Relaxed structures: P63/mmc AuSn(10-10) on R-3m LaCuO2(11-20)

3 cells of AuSn(10-10) on 2 of LaCuO2(11-20), with [1-21-3] along [2-201]; the film is strained by +2.1% and +0.9% in the plane and −2.0% along its normal. The learned potential PET-MAD placed the film on the substrate, for up to three pairs of terminations. DFT then relaxed up to 6 Å on each side of the interface, with the rest of the substrate held and the rest of the film rigid, and the same atoms of each slab alone.

The interface (24 Au, 20 Cu, 20 La, 40 O and 24 Sn atoms), relaxed in r2SCAN+rVV10:
128
Lattice="3.6285 6.178 0 -8.4794 6.178 0 0 0 46.08" pbc="T T F"
La -1.208 3.089 7.086
La -3.633 9.267 7.086
O -7.028 5.321 7.172
O -0.974 5.321 7.172
Cu -5.458 6.177 7.237
Cu 0.596 6.177 7.237
O -3.888 7.029 7.178
O 2.166 7.029 7.178
La -2.433 6.175 8.831
La 3.621 6.175 8.831
O 0.126 2.484 8.881
O -2.551 3.688 8.878
O -2.299 8.662 8.881
Cu -6.664 9.262 8.91
Cu -0.61 9.262 8.91
O -4.976 9.866 8.878
La -1.21 3.09 10.84
O -7.137 5.516 10.809
O -1.083 5.516 10.809
Cu -5.454 6.178 10.806
Cu 0.6 6.178 10.806
O -3.772 6.841 10.814
O 2.282 6.841 10.814
La -3.635 9.268 10.84
La 0 0 12.719
O 0.139 2.431 12.719
Cu -4.24 3.089 12.719
Cu 1.814 3.089 12.719
O -2.565 3.747 12.719
La -2.425 6.178 12.719
O -2.286 8.609 12.719
O -4.99 9.925 12.719
La -1.213 3.089 14.635
O -7.127 5.52 14.635
O -1.073 5.52 14.635
Cu -5.452 6.178 14.635
Cu 0.601 6.178 14.635
O -3.777 6.835 14.635
O 2.276 6.835 14.635
La -3.638 9.267 14.635
La 0 0 16.551
O 0.139 2.432 16.551
Cu -4.24 3.089 16.551
Cu 1.814 3.089 16.551
O -2.565 3.747 16.551
La -2.425 6.178 16.551
O -2.286 8.609 16.551
O -4.99 9.925 16.551
La -1.213 3.089 18.467
O -7.127 5.52 18.467
O -1.073 5.52 18.467
Cu -5.452 6.178 18.467
Cu 0.601 6.178 18.467
O -3.777 6.835 18.467
O 2.276 6.835 18.467
La -3.638 9.267 18.467
O -2.681 3.78 20.281
O 0.071 2.448 20.412
La -8.425 6.186 20.37
La -2.401 6.186 20.368
O -2.374 8.634 20.435
Cu -0.724 9.326 20.35
O -5.056 9.944 20.387
Cu 1.733 3.148 20.46
O -0.962 5.426 22.195
La -1.509 2.993 22.281
O -7.006 5.471 22.294
Cu 0.756 5.916 22.275
Cu -5.297 6.034 22.369
O -3.65 6.745 22.379
O 2.378 6.668 22.363
La -3.757 9.195 22.369
O 0.205 2.441 23.714
Cu 1.67 3.419 23.736
O -2.218 8.573 23.943
O -2.702 4.083 23.981
Cu -4.313 3.293 24.116
La -2.037 6.266 24.116
La -8.159 6.41 24.09
O -5.175 10.243 24.226
Sn 0.815 7.734 25.906
Sn -4.777 5.506 25.986
Sn -5.939 9.769 26.195
Au 0.201 5.095 26.954
Au -2.449 4.144 27.147
Au -1.356 9.101 27.119
Au 2.811 6.177 27.247
Au -6.671 7.185 27.153
Au -3.957 8.047 27.176
Sn -0.349 2.563 28.172
Sn -1.832 6.605 28.21
Sn -3.44 10.737 28.151
Sn -3.713 3.526 29.59
Sn 1.479 5.609 29.612
Sn -5.344 7.608 29.629
Au -1.6 2.01 30.731
Au 1.023 2.994 30.713
Au -5.854 5.035 30.739
Au -4.848 10.242 30.704
Au -3.22 6.104 30.756
Au -0.608 7.122 30.755
Sn -1.114 4.552 31.89
Sn -7.976 6.611 31.89
Sn -2.731 8.671 31.89
Sn -4.543 5.581 33.202
Sn 0.703 7.64 33.202
Sn -6.16 9.699 33.202
Au -2.421 4.039 34.385
Au 0.201 5.067 34.385
Au 2.825 6.098 34.385
Au -6.662 7.127 34.385
Au -4.038 8.157 34.385
Au -1.416 9.186 34.385
Sn -0.303 2.493 35.471
Sn -1.92 6.611 35.471
Sn -3.537 10.73 35.471
Sn -3.73 3.522 36.929
Sn 1.516 5.581 36.929
Sn -5.347 7.641 36.929
Au -1.62 1.973 37.963
Au 1.016 3.009 37.96
Au -5.846 5.068 37.96
Au -3.237 6.092 37.963
Au -0.601 7.128 37.96
Au -4.854 10.211 37.963
Sn -1.11 4.552 39.044
Sn -7.973 6.611 39.044
Sn -2.727 8.67 39.044

The strained slab of P63/mmc AuSn(10-10) alone (24 Au and 24 Sn atoms), relaxed in r2SCAN+rVV10:
48
Lattice="3.6285 6.178 0 -8.4794 6.178 0 0 0 26.88" pbc="T T F"
Sn -4.524 5.596 6.869
Sn 0.722 7.656 6.869
Sn -6.141 9.715 6.869
Au -2.416 4.078 8.045
Au 0.231 5.055 8.045
Au 2.829 6.137 8.045
Au -6.632 7.114 8.045
Au -4.033 8.197 8.045
Au -1.386 9.174 8.044
Sn -0.284 2.507 9.031
Sn -1.901 6.626 9.031
Sn -3.518 10.745 9.031
Sn -3.716 3.537 10.485
Sn 1.529 5.596 10.485
Sn -5.333 7.656 10.485
Au -1.585 1.997 11.621
Au 1.015 3.019 11.623
Au -5.847 5.078 11.623
Au -3.202 6.115 11.621
Au -0.602 7.137 11.623
Au -4.819 10.234 11.621
Sn -1.094 4.567 12.773
Sn -7.957 6.626 12.773
Sn -2.711 8.686 12.773
Sn -4.523 5.596 14.085
Sn 0.722 7.655 14.085
Sn -6.14 9.714 14.085
Au -2.401 4.054 15.268
Au 0.22 5.082 15.269
Au 2.844 6.113 15.268
Au -6.642 7.141 15.269
Au -4.018 8.172 15.268
Au -1.397 9.201 15.269
Sn -0.284 2.508 16.355
Sn -1.901 6.626 16.355
Sn -3.518 10.745 16.355
Sn -3.71 3.537 17.813
Sn 1.535 5.596 17.813
Sn -5.327 7.656 17.813
Au -1.6 1.988 18.846
Au 1.036 3.024 18.843
Au -5.827 5.083 18.843
Au -3.217 6.107 18.846
Au -0.581 7.143 18.843
Au -4.834 10.226 18.846
Sn -1.091 4.567 19.927
Sn -7.953 6.626 19.927
Sn -2.708 8.685 19.927
